Relaxed structures: amorphous SiO2/HfO2 with an oxide layer of 50% P and 50% Sn

Each slab has the added oxide between SiO2 below and HfO2 above. Learned potentials melted, quenched and relaxed it. DFT then relaxed only its middle, for up to 12 steps.

A slab (Hf24O114P4Si24Sn4), relaxed in r2SCAN:
170
Lattice="10.5 0 0 0 10.5 0 0 0 30" pbc="T T F"
O 5.003 0.852 5.349
O 7.592 0.254 5.358
O 8.409 8.034 5.364
O 2.281 0.068 5.635
O 10.147 10.115 5.584
O 7.334 5.437 5.736
O 4.732 4.597 5.798
O 6.743 2.852 5.904
Si 8.635 9.6 5.886
Si 6.46 1.243 6.019
Si 3.574 0.929 6.147
O 3.147 2.494 6.102
O 2.041 4.934 6.072
O 9.927 5.965 6.169
Si 8.407 6.592 6.194
Si 6.264 4.363 6.354
Si 3.355 4.049 6.487
Si 0.918 10.482 6.533
Si 0.693 5.272 6.94
O 0.814 1.424 7.255
O 8.428 9.501 7.495
O 3.861 0.274 7.623
O 6.341 0.931 7.611
O 0.218 3.897 7.604
O 7.872 6.981 7.686
O 0.94 9.397 7.737
O 5.873 8.886 7.802
O 6.105 4.55 7.985
O 3.555 4.084 8.112
O 1.153 6.205 8.167
Si 7.405 8.448 8.191
Si 0.314 2.493 8.346
Si 5.293 10.36 8.263
O 9.287 2.164 8.739
Si 4.897 4.13 9.026
Si 0.488 9.463 9.312
O 3.047 7.956 9.425
Si 1.716 6.98 9.458
O 1.324 2.591 9.614
O 9.624 10.245 9.664
O 7.501 8.413 9.821
O 4.858 10.098 9.787
O 0.468 7.947 9.867
O 4.816 5.429 10.028
Si 9.121 1.226 10.086
O 1.594 10.275 10.153
O 5.074 3.119 10.319
Si 4.071 8.79 10.411
O 2.007 5.838 10.542
O 7.649 1.152 10.723
O 5.193 7.771 10.934
Si 1.07 2.398 11.218
Si 6.711 8.235 11.239
O 10.065 1.817 11.279
Si 5.015 4.475 11.339
O 3.374 9.406 11.739
Si 2.042 10.307 11.713
Si 2.152 5.079 11.922
O 2.133 1.414 11.96
O 1.169 3.819 11.974
O 6.555 9.653 12.001
Si 7.255 0.58 12.202
O 6.335 4.73 12.194
O 7.345 7.152 12.249
O 3.672 4.607 12.266
O 1.028 9.618 12.767
O 6.239 1.719 12.86
O 1.635 6.166 13.027
O 8.487 0.307 13.181
Si 7.019 5.859 13.183
O 8.442 5.342 13.723
O 9.886 2.727 14.279
P 5.965 1.993 14.386
O 5.978 6.106 14.404
Si 1.249 9.447 14.377
O 5.324 3.364 14.571
P 1.617 6.384 14.56
O 2.73 9.925 14.729
O 4.946 0.926 14.766
O 1.135 7.815 14.768
Sn 9.179 1.02 14.859
O 7.279 1.963 15.141
Sn 9.431 4.403 15.095
O 3.019 6.145 15.072
O 0.038 10.133 15.143
O 0.648 5.431 15.206
Hf 4.69 5.082 15.503
Sn 4.239 10.03 15.986
O 1.188 2.132 16.225
O 6.357 9.754 16.242
O 3.294 3.665 16.551
O 8.578 0.438 16.759
O 3.88 8.34 16.843
P 2.439 2.419 16.928
O 8.822 4.469 16.879
O 3.417 1.151 17.089
O 8.342 8.398 17.057
P 7.62 9.727 17.062
O 5.032 5.388 17.367
O 2.291 2.769 18.502
O 10.354 6.244 18.605
O 7.4 10.08 18.579
O 10.184 2.705 18.704
Hf 3.813 4.468 18.703
O 2.73 6.271 18.734
O 7.674 2.723 18.821
O 7.782 6.217 18.798
Hf 3.615 8.172 18.824
O 2.352 9.818 18.843
O 4.886 9.894 18.762
O 4.808 2.641 18.87
Hf 9.017 4.457 18.859
O 9.973 9.723 18.879
Hf 9.139 7.799 18.97
Hf 9.035 1.079 19.085
Sn 3.775 0.956 19.227
O 5.28 7.819 19.997
O 5.262 4.72 20.101
Hf 1.23 6.21 20.192
Hf 1.038 2.807 20.265
Hf 6.338 2.794 20.259
Hf 6.536 6.25 20.306
Hf 0.976 9.708 20.296
Hf 6.298 9.755 20.288
O 10.479 4.537 20.435
O 0.019 7.888 20.508
O 10.471 1.04 20.558
O 2.541 4.412 20.58
O 7.786 8.1 20.637
O 7.779 0.917 20.704
O 5.274 0.979 20.688
O 2.478 1.139 20.709
O 7.75 4.479 20.727
O 2.523 8.016 20.686
O 1.385 2.756 22.359
O 6.633 2.76 22.37
O 1.382 6.26 22.363
O 6.629 6.262 22.376
O 1.38 9.751 22.359
O 6.628 9.755 22.372
O 3.913 2.755 22.56
O 9.161 2.757 22.564
O 3.912 6.256 22.557
O 9.158 6.257 22.564
O 3.909 9.753 22.565
O 9.156 9.753 22.568
Hf 2.8 1.004 22.842
Hf 2.798 4.505 22.842
Hf 2.795 8.004 22.845
Hf 8.048 1.005 22.854
Hf 8.046 4.506 22.857
Hf 8.042 8.005 22.858
Hf 0.138 2.753 23.947
Hf 0.133 6.254 23.95
Hf 0.136 9.751 23.949
Hf 5.383 2.754 23.954
Hf 5.377 6.255 23.957
Hf 5.382 9.753 23.957
O 1.431 1.002 24.313
O 6.678 1.007 24.325
O 1.431 4.501 24.316
O 6.678 4.502 24.331
O 1.431 8.007 24.323
O 6.678 8.009 24.336
O 4.236 1.006 24.376
O 9.491 1.005 24.376
O 4.235 4.507 24.373
O 9.49 4.507 24.378
O 4.234 8.001 24.376
O 9.489 8.002 24.38

A slab (Hf24O114P4Si24Sn4), relaxed in r2SCAN:
170
Lattice="10.5 0 0 0 10.5 0 0 0 30" pbc="T T F"
O 1.678 7.81 5.213
O 2.26 10.498 5.445
O 1.025 2.388 5.655
O 1.518 5.007 5.71
O 9.948 6.637 5.678
O 4.038 8.484 5.865
O 7.526 5.428 5.984
Si 1.042 6.544 5.994
Si 2.509 8.99 5.971
Si 2.102 1.363 6.321
O 3.497 2.172 6.311
O 5.216 6.1 6.345
O 5.747 3.474 6.385
Si 0.705 3.779 6.43
O 9.637 4.157 6.404
O 5.687 0.768 6.471
Si 9.001 5.64 6.532
Si 6.244 4.941 6.831
Si 4.978 2.168 6.925
Si 4.938 7.596 6.873
O 6.199 8.6 7.145
O 2.074 9.091 7.523
O 1.365 6.654 7.593
Si 6.011 10.142 7.612
O 1.629 1.094 7.869
O 0.963 3.523 8.032
O 8.922 6.267 8.024
O 4.189 7.248 8.241
O 7.383 0.137 8.28
O 9.574 1.588 8.329
O 6.573 4.87 8.438
Si 1.471 7.997 8.519
O 4.911 2.234 8.568
O 4.709 10.22 8.637
Si 0.591 2.062 8.672
O 10.448 8.305 8.946
Si 8.236 1.189 9.148
Si 9.496 7.045 9.318
O 7.479 2.584 9.377
Si 4.619 1.006 9.605
Si 7.001 4.057 9.785
Si 3.89 7.35 9.825
O 2.348 7.841 9.86
O 10.374 5.982 10.217
O 0.647 2.132 10.283
O 8.332 7.668 10.268
O 8.632 0.415 10.488
O 3.276 1.115 10.502
O 4.047 5.925 10.534
O 8.221 4.705 10.612
O 4.862 8.349 10.642
O 5.82 0.89 10.682
O 5.804 4.023 10.858
O 3.28 3.597 11.219
Si 9.545 5.209 11.387
Si 4.451 4.678 11.451
Si 3.211 2.105 11.812
Si 0.374 2.386 11.862
Si 8.271 7.749 11.899
O 10.314 3.926 12.045
Si 8.658 0.323 12.084
Si 5.278 8.301 12.215
Si 5.763 0.786 12.305
O 6.729 7.588 12.347
O 9.099 6.42 12.427
O 8.793 9.222 12.435
O 9.873 1.297 12.542
O 1.798 2.064 12.592
O 7.318 0.999 12.742
O 4.526 1.771 12.738
O 5.377 9.801 12.762
O 4.583 4.902 13.044
O 4.135 7.583 13.064
Sn 4.075 6.178 14.447
O 1.914 6.256 14.482
O 5.814 0.836 15.058
O 6.047 6.491 15.074
O 3.39 10.465 15.178
O 0.932 8.455 15.363
P 1.873 7.249 15.649
P 4.402 0.884 15.705
O 3.881 2.389 15.651
O 3.368 7.641 15.802
O 3.692 4.773 15.981
O 8.729 9.86 16.125
P 6.364 7.142 16.422
O 6.2 8.672 16.401
Hf 6.982 0.05 16.575
P 3.348 3.492 16.667
Sn 0.017 9.547 16.748
O 1.085 0.654 16.753
O 7.824 6.852 16.898
O 1.864 3.259 16.97
O 1.375 6.658 16.977
O 7.903 1.896 17.055
O 4.883 0.705 17.204
Sn 8.33 3.876 17.15
O 5.343 6.524 17.394
O 4.073 3.288 18.016
Sn 1.192 1.823 18.342
O 10.204 8.382 18.41
O 9.759 3.116 18.471
O 7.464 4.963 18.642
O 6.906 0.03 18.705
O 3.027 8.309 18.764
O 10.114 0.549 18.933
O 10.144 5.768 18.914
O 2.901 0.856 19.044
O 3.036 5.706 18.983
Hf 1.384 6.927 19.01
Hf 8.419 6.91 18.992
Hf 4.84 1.609 19.105
O 6.593 2.626 19.111
Hf 4.612 7.058 19.184
O 6.573 7.708 19.215
Hf 8.345 1.6 19.261
O 1.406 3.167 19.901
Hf 10.107 4.329 20.334
Hf 2.982 9.672 20.335
Hf 6.646 4.177 20.409
Hf 3.078 4.3 20.385
Hf 6.641 9.346 20.413
Hf 10.194 9.586 20.393
O 1.283 8.326 20.521
O 8.548 8.356 20.461
O 4.662 3.1 20.552
O 4.949 0.391 20.721
O 8.473 3.077 20.697
O 4.989 5.627 20.703
O 4.728 8.475 20.651
O 8.318 5.658 20.811
O 1.31 0.318 20.936
O 8.31 0.341 20.86
O 1.318 5.566 20.857
O 3.103 4.473 22.495
O 6.606 4.474 22.497
O 10.106 4.475 22.499
O 3.105 9.724 22.484
O 6.603 9.726 22.485
O 10.106 9.729 22.483
O 3.104 1.75 22.679
O 6.605 1.75 22.683
O 10.105 1.754 22.68
O 3.105 6.997 22.69
O 6.606 6.998 22.688
O 10.105 7 22.679
Hf 1.354 0.635 22.966
Hf 4.853 0.634 22.965
Hf 8.355 0.637 22.965
Hf 1.354 5.883 22.979
Hf 4.855 5.884 22.98
Hf 8.356 5.883 22.981
Hf 3.105 3.216 24.075
Hf 6.605 3.216 24.077
Hf 10.105 3.216 24.078
Hf 3.105 8.472 24.071
Hf 6.606 8.473 24.071
Hf 10.106 8.471 24.066
O 4.853 4.509 24.45
O 1.354 9.762 24.437
O 4.853 9.763 24.438
O 8.351 9.762 24.434
O 1.355 2.067 24.497
O 4.853 2.067 24.495
O 8.355 2.067 24.499
O 1.356 4.509 24.451
O 8.354 4.509 24.453
O 1.35 7.322 24.501
O 4.855 7.322 24.504
O 8.359 7.323 24.501

A slab (Hf24O114P4Si24Sn4), relaxed in r2SCAN:
170
Lattice="10.5 0 0 0 10.5 0 0 0 30" pbc="T T F"
O 0.426 2.668 5.198
O 3.056 2.138 5.32
O 5.72 2.302 5.263
O 8.345 2.953 5.351
O 6.562 4.777 5.829
Si 6.883 3.196 5.958
Si 4.426 1.811 6.111
Si 9.728 3.36 6.059
Si 1.737 2.535 6.154
O 10.031 4.957 6.184
O 4.343 6.039 6.153
O 3.531 8.483 6.231
O 1.696 6.511 6.332
O 4.562 0.267 6.488
Si 3.181 6.99 6.733
O 1.871 3.975 6.923
Si 5.746 5.693 6.878
Si 0.891 5.282 7.024
O 1.403 1.349 7.23
O 6.633 6.939 7.366
Si 4.098 9.515 7.354
O 4.299 2.592 7.534
O 6.863 2.815 7.553
O 9.836 2.84 7.613
O 9.449 0.381 8.088
Si 0.095 1.511 8.186
O 5.412 4.876 8.239
O 5.341 8.984 8.243
O 0.133 8.372 8.27
Si 5.512 3.273 8.353
O 3.284 7.019 8.368
O 7.892 8.933 8.415
O 2.936 9.624 8.506
O 0.522 5.616 8.562
Si 6.588 8.017 8.57
Si 9.396 9.396 8.755
Si 0.843 7.139 9.09
O 0.489 1.902 9.688
O 5.456 2.678 9.856
O 6.572 7.345 10.042
Si 2.889 9.616 10.133
O 10.377 7.023 10.421
O 2.095 8.16 10.45
O 9.663 9.516 10.376
O 4.359 9.607 10.781
O 2.135 0.369 10.903
Si 1.272 1.763 11.077
Si 9.812 8.209 11.344
Si 5.153 2.992 11.421
O 4.308 4.374 11.442
O 1.989 3.157 11.482
Si 6.995 7.236 11.592
O 1.985 5.824 11.733
O 8.377 7.945 11.933
O 6.518 0.154 11.978
Si 1.837 7.44 11.958
Si 2.803 4.453 12.095
O 7.091 5.74 12.069
Si 5.309 9.567 12.078
O 0.111 1.564 12.223
O 6.605 2.852 12.189
O 4.27 1.869 12.258
O 5.886 8.098 12.409
O 0.491 8.225 12.461
Si 6.892 1.419 12.933
O 9.243 3.609 12.909
O 2.955 7.893 12.936
O 8.452 1.282 13.323
P 9.719 2.202 13.323
O 4.453 9.994 13.423
Si 4.355 1.146 13.732
O 3.136 4.398 13.68
Sn 8.017 5.06 13.671
O 9.571 6.306 13.946
O 5.896 1.423 14.214
O 10.404 2.157 14.631
Sn 3.883 8.02 14.584
O 3.105 1.418 14.652
Si 2.83 4.774 15.246
O 6.973 5.092 15.261
O 1.264 4.53 15.448
P 9.704 6.753 15.43
O 3.21 6.399 15.507
O 0.535 7.438 15.632
O 2.909 9.116 15.814
O 8.49 7.608 15.859
O 9.484 5.477 16.329
Sn 2.526 0.586 16.363
O 3.738 4.072 16.368
Hf 10.438 3.432 16.46
O 8.454 2.689 16.571
O 1.17 1.887 17.031
Sn 7.557 6.253 17.173
O 5.62 6.282 17.291
O 1.1 9.931 17.339
O 7.788 0.373 17.426
Hf 1.578 7.892 17.395
O 4.105 0.597 17.482
P 8.034 1.857 17.789
Hf 4.062 5.262 17.975
O 2.346 6.106 18.118
O 0.132 3.955 18.268
O 6.813 2.398 18.545
O 7.917 4.759 18.539
O 0.169 7.439 18.565
O 9.275 1.791 18.731
O 7.754 7.591 18.685
Hf 0.503 0.707 18.784
O 2.9 8.623 18.879
O 5.913 9.194 19.058
Hf 7.922 9.686 19.125
O 3.09 3.888 19.178
Hf 4.196 10.16 19.182
O 9.94 9.698 19.468
Hf 1.212 4.806 19.591
O 2.234 0.92 19.701
O 4.527 6.45 19.883
P 8.212 4.951 20.036
O 9.591 5.588 20.252
O 4.732 1.112 20.425
Hf 6.217 7.543 20.394
O 7.476 0.523 20.481
Hf 10.158 7.78 20.512
Hf 6.483 2.156 20.615
Hf 2.961 7.536 20.64
Hf 3.154 2.495 20.663
O 7.129 5.804 20.66
O 8.102 3.608 20.826
O 1.383 6.348 20.806
O 8.19 8.476 20.996
O 1.365 3.462 21.069
O 4.874 3.493 21.147
O 4.607 8.733 21.12
O 1.302 8.805 21.128
O 3.001 2.277 22.75
O 3 7.53 22.743
O 6.504 7.524 22.745
O 9.999 7.529 22.742
O 6.509 2.275 22.753
O 9.999 2.277 22.753
O 2.999 4.802 22.946
O 6.502 4.802 22.945
O 9.997 4.803 22.945
O 3.003 10.056 22.939
O 6.502 10.052 22.934
O 9.999 10.056 22.937
Hf 1.247 3.688 23.236
Hf 4.75 3.69 23.237
Hf 8.249 3.685 23.24
Hf 1.249 8.941 23.223
Hf 4.751 8.939 23.227
Hf 8.25 8.935 23.223
Hf 3.002 1.024 24.332
Hf 6.503 1.018 24.332
Hf 9.999 1.02 24.332
Hf 2.997 6.278 24.329
Hf 6.5 6.275 24.331
Hf 9.998 6.277 24.329
O 1.251 2.315 24.707
O 4.749 2.316 24.706
O 8.251 2.312 24.715
O 1.246 7.569 24.695
O 4.746 7.57 24.701
O 8.25 7.567 24.701
O 1.247 5.128 24.759
O 4.749 5.13 24.759
O 8.247 5.126 24.762
O 1.25 10.374 24.752
O 4.754 10.374 24.755
O 8.248 10.369 24.753

A slab (Hf24O114P4Si24Sn4), relaxed in r2SCAN:
170
Lattice="10.5 0 0 0 10.5 0 0 0 30" pbc="T T F"
O 8.34 2.939 5.239
O 9.342 5.638 5.478
O 2.795 9.296 5.669
O 4.373 0.968 5.827
O 0.444 3.66 5.837
O 0.24 7.899 5.802
Si 9.357 4.074 5.925
O 2.63 5.498 5.943
O 7.881 7.636 6.199
O 5.598 9.187 6.249
Si 9.432 7.019 6.346
O 2.979 3.093 6.443
O 5.832 3.13 6.367
Si 4.148 9.952 6.374
O 5.072 6.774 6.536
Si 1.552 8.604 6.542
Si 7.42 2.819 6.647
Si 1.805 4.212 6.568
Si 4.413 2.364 6.675
Si 6.339 7.835 6.813
Si 3.541 6.37 6.991
O 8.438 3.956 7.323
O 2.469 7.542 7.406
O 0.802 9.751 7.405
O 7.462 1.465 7.58
O 9.897 6.681 7.886
O 1.189 4.68 8.025
O 3.784 10.035 7.967
O 4.423 2.023 8.263
O 3.766 5.393 8.266
O 6.7 7.83 8.391
Si 0.62 0.262 8.644
O 9.77 1.144 8.631
O 1.883 1.278 8.645
Si 3.447 0.871 8.828
Si 0.252 5.694 8.886
Si 8.202 1.289 9.035
O 7.651 10.334 9.497
O 9.81 4.719 9.756
Si 4.169 5.374 9.819
Si 6.598 7.158 9.851
O 7.487 5.826 10.031
O 0.826 6.757 9.983
O 0.532 9.923 10.019
O 5.106 6.648 10.102
O 3.875 0.368 10.284
O 7.874 2.249 10.324
O 4.71 3.94 10.379
O 2.91 5.666 10.743
Si 8.774 5.309 10.848
O 6.97 8.264 10.958
Si 7.454 9.797 11.005
Si 0.443 6.885 11.575
Si 0.047 9.821 11.552
O 6.23 0.166 11.684
Si 4.612 0.418 11.705
O 9.37 6.564 11.667
O 8.919 9.887 11.715
Si 7.739 2.805 11.886
Si 4.714 3.427 11.943
O 8.585 4.16 11.927
O 0.633 8.406 12.086
O 4.211 1.909 12.204
O 6.269 3.326 12.325
O 0.769 0.483 12.426
Si 2.872 5.744 12.351
O 1.269 5.868 12.548
O 3.939 9.779 12.631
O 3.777 4.457 12.819
O 3.494 7.136 12.896
O 8.309 1.821 13.04
Si 3.568 8.555 13.627
Sn 1.489 0.319 14.23
O 2.289 9.062 14.486
O 3.044 1.506 14.687
O 9.665 3.989 14.726
O 4.816 8.32 14.673
Sn 9.026 2.16 14.836
O 8.772 6.261 15.181
O 0.04 1 15.272
O 4.879 0.06 15.546
O 0.782 5.746 15.558
P 9.909 5.251 15.658
P 4.021 1.374 15.865
O 5.096 2.447 15.862
P 5.246 9.082 15.948
O 6.749 9.032 16.108
O 6.055 6.555 16.181
O 7.983 1.681 16.382
Sn 7.905 7.345 16.585
O 6.622 4.422 17.135
O 9.425 4.837 17.087
O 4.125 4.978 17.054
P 5.534 5.497 17.149
O 4.434 8.662 17.149
O 3.294 1.248 17.165
O 9.329 8.468 17.191
Sn 6.479 2.375 17.424
O 5.734 0.679 18.425
O 5.412 6.247 18.588
O 7.904 6.73 18.686
O 7.792 2.855 18.947
O 5.158 3.148 18.905
O 10.36 3.046 19.003
O 2.765 6.574 19.027
O 10.421 6.612 19.047
O 0.099 10.225 18.953
O 2.669 3.131 19.062
Hf 9.368 4.88 19.105
Hf 3.848 8.262 19.094
O 2.987 10.054 19.126
O 8.079 10.159 19.101
Hf 3.904 1.434 19.215
Hf 9.383 8.479 19.183
Hf 3.853 4.791 19.276
Hf 9.338 1.318 19.399
O 5.531 8.46 20.119
Hf 6.712 6.618 20.37
Hf 6.608 10.272 20.394
Hf 1.272 3.105 20.537
Hf 1.313 6.611 20.526
Hf 1.421 10.114 20.516
Hf 6.508 3.145 20.554
O 0.192 4.841 20.725
O 5.397 4.925 20.699
O 7.961 4.903 20.745
O 0.287 8.414 20.739
O 5.375 1.387 20.797
O 0.187 1.337 20.885
O 2.705 1.37 20.937
O 7.983 8.243 20.89
O 2.794 8.308 20.937
O 7.966 1.397 20.979
O 2.689 4.86 20.97
O 1.583 3.114 22.608
O 6.834 3.113 22.599
O 1.584 6.613 22.61
O 6.835 6.613 22.599
O 1.583 10.115 22.61
O 6.834 10.114 22.599
O 4.109 3.109 22.804
O 9.361 3.111 22.799
O 4.109 6.608 22.802
O 9.362 6.611 22.797
O 4.109 10.109 22.804
O 9.361 10.109 22.8
Hf 2.996 1.36 23.096
Hf 8.248 1.36 23.084
Hf 2.996 4.859 23.095
Hf 8.248 4.86 23.084
Hf 2.997 8.359 23.094
Hf 8.248 8.359 23.083
Hf 0.331 3.109 24.192
Hf 5.585 3.108 24.186
Hf 0.33 6.609 24.191
Hf 5.585 6.608 24.185
Hf 0.331 10.108 24.192
Hf 5.585 10.108 24.186
O 1.625 1.363 24.568
O 4.438 1.358 24.617
O 6.878 1.362 24.556
O 9.684 1.359 24.612
O 1.625 4.859 24.567
O 4.438 4.859 24.617
O 6.878 4.861 24.554
O 9.684 4.86 24.613
O 1.626 8.361 24.566
O 4.438 8.358 24.617
O 6.877 8.361 24.553
O 9.684 8.358 24.614

A slab (Hf24O114P4Si24Sn4), relaxed in r2SCAN:
170
Lattice="10.5 0 0 0 10.5 0 0 0 30" pbc="T T F"
O 6.88 1.986 5.349
O 9.453 3.037 5.339
O 0.9 5.006 5.442
O 8.8 5.603 5.563
O 7.811 8.13 5.584
O 8.746 0.333 5.722
O 3.539 5.602 5.74
O 6.226 5.941 5.842
Si 8.409 1.913 5.925
O 4.389 0.881 6.001
O 4.967 3.49 6.048
Si 9.922 4.499 5.959
O 1.839 7.519 5.953
Si 2.026 5.938 6.206
Si 7.684 6.596 6.185
Si 5.539 1.998 6.272
O 10.185 8.838 6.271
Si 8.664 9.329 6.332
O 2.057 10.131 6.253
Si 4.941 5.082 6.359
Si 1.22 8.806 6.696
Si 3.386 0.126 7.043
O 8.416 2.32 7.496
O 10.035 4.465 7.588
O 3.985 9.291 7.729
O 5.978 1.661 7.818
O 1.813 5.718 7.807
O 7.998 6.759 7.8
O 8.048 9.364 7.852
O 4.933 5.23 7.962
O 3.024 1.074 8.286
O 1.264 8.725 8.317
O 1.68 3.224 8.385
Si 0.859 4.606 8.502
O 5.887 7.891 8.511
Si 7.259 2.281 8.611
Si 7.469 8.053 8.652
Si 4.512 8.521 9.03
O 6.796 3.714 9.144
Si 2.778 2.379 9.183
Si 5.288 4.297 9.22
O 4.18 3.135 9.392
O 10.198 10.462 9.516
Si 0.858 9.348 9.747
O 7.819 1.335 9.784
O 3.773 7.346 9.89
O 0.442 4.986 10.013
O 7.855 8.131 10.204
O 4.671 9.731 10.174
Si 9.142 0.746 10.486
O 5.286 5.259 10.473
O 2.117 9.988 10.52
O 2.111 2.109 10.623
O 0.321 8.199 10.751
Si 4.097 6.182 11.028
O 9.966 1.966 11.141
O 2.731 5.341 11.143
Si 3.527 9.944 11.314
Si 1.182 5.099 11.457
O 8.643 10.222 11.624
Si 0.936 2.245 11.727
Si 7.944 8.765 11.702
O 0.974 3.746 12.298
Si 0.028 7.722 12.259
O 3.486 8.709 12.339
O 3.703 0.68 12.39
O 0.568 6.233 12.415
O 6.547 8.91 12.447
O 4.688 6.389 12.511
O 8.951 7.81 12.552
O 1.224 1.235 12.956
Sn 5.045 8.078 13.336
O 0.797 8.664 13.373
Si 2.664 0.948 13.632
O 3.141 2.145 14.569
O 2.718 7.571 14.607
P 1.69 8.714 14.633
O 2.444 10.078 14.578
O 5.406 7.996 15.222
O 8.219 2.878 15.465
O 4.29 5.149 15.796
O 0.868 8.522 15.88
O 5.722 2.917 15.974
Hf 3.719 3.236 16.105
Sn 3.981 6.979 16.128
O 0.039 0.449 16.176
P 7.111 3.146 16.505
Sn 9.438 1.857 16.837
O 10.346 3.618 16.826
O 2.175 4.321 17.06
O 7.314 4.44 17.284
O 7.457 1.855 17.435
O 8.513 8.788 17.427
Sn 10.372 9.396 17.451
O 3.459 1.995 17.582
O 3.417 8.029 17.601
P 0.905 4.082 17.843
O 0.683 7.889 18.616
O 9.421 0.557 18.668
O 0.5 5.237 18.713
O 1.019 2.848 18.859
O 6.221 6.783 19.039
O 1.318 10.305 18.981
O 8.74 6.637 19.089
Hf 7.613 8.359 19.1
O 8.895 3.233 19.212
O 3.791 10.224 19.176
Hf 2.674 1.441 19.264
O 6.351 3.175 19.322
Hf 2.588 8.568 19.299
O 6.662 10.242 19.294
Hf 7.726 4.913 19.367
Hf 7.705 1.533 19.541
O 3.34 3.739 19.626
O 3.1 6.323 19.622
Hf 10.34 6.873 20.249
P 2.925 5.014 20.366
O 9.223 8.725 20.4
Hf 10.477 10.358 20.648
Hf 10.325 3.221 20.667
Hf 5.175 10.208 20.68
O 4.046 1.522 20.796
Hf 5.135 3.204 20.818
Hf 5.222 6.836 20.762
O 4.021 8.442 20.829
O 9.397 5.035 20.873
O 9.217 1.483 21.027
O 1.311 1.528 21.063
O 1.549 4.895 21.056
O 6.564 5.046 21.095
O 6.536 8.417 21.137
O 1.253 8.518 21.076
O 6.498 1.504 21.218
O 4.05 5.063 21.431
O 0.181 3.253 22.807
O 5.432 3.257 22.815
O 0.179 6.756 22.807
O 5.432 6.758 22.814
O 0.182 10.257 22.811
O 5.433 10.26 22.814
O 2.712 3.259 23.002
O 7.96 3.26 23.008
O 2.711 6.757 23.007
O 7.961 6.761 23.014
O 2.712 10.256 23.006
O 7.962 10.262 23.009
Hf 1.597 1.507 23.288
Hf 6.846 1.51 23.298
Hf 1.599 5.006 23.289
Hf 6.849 5.01 23.299
Hf 1.599 8.507 23.29
Hf 6.85 8.511 23.297
Hf 4.183 3.257 24.398
Hf 9.437 3.257 24.395
Hf 4.185 6.756 24.399
Hf 9.439 6.758 24.398
Hf 4.184 10.257 24.398
Hf 9.436 10.259 24.397
O 0.234 1.508 24.767
O 3.04 1.51 24.814
O 5.482 1.507 24.774
O 8.291 1.511 24.822
O 0.235 5.005 24.764
O 3.04 5.007 24.819
O 5.483 5.009 24.773
O 8.293 5.008 24.825
O 0.235 8.502 24.766
O 3.04 8.508 24.82
O 5.483 8.507 24.77
O 8.293 8.513 24.824
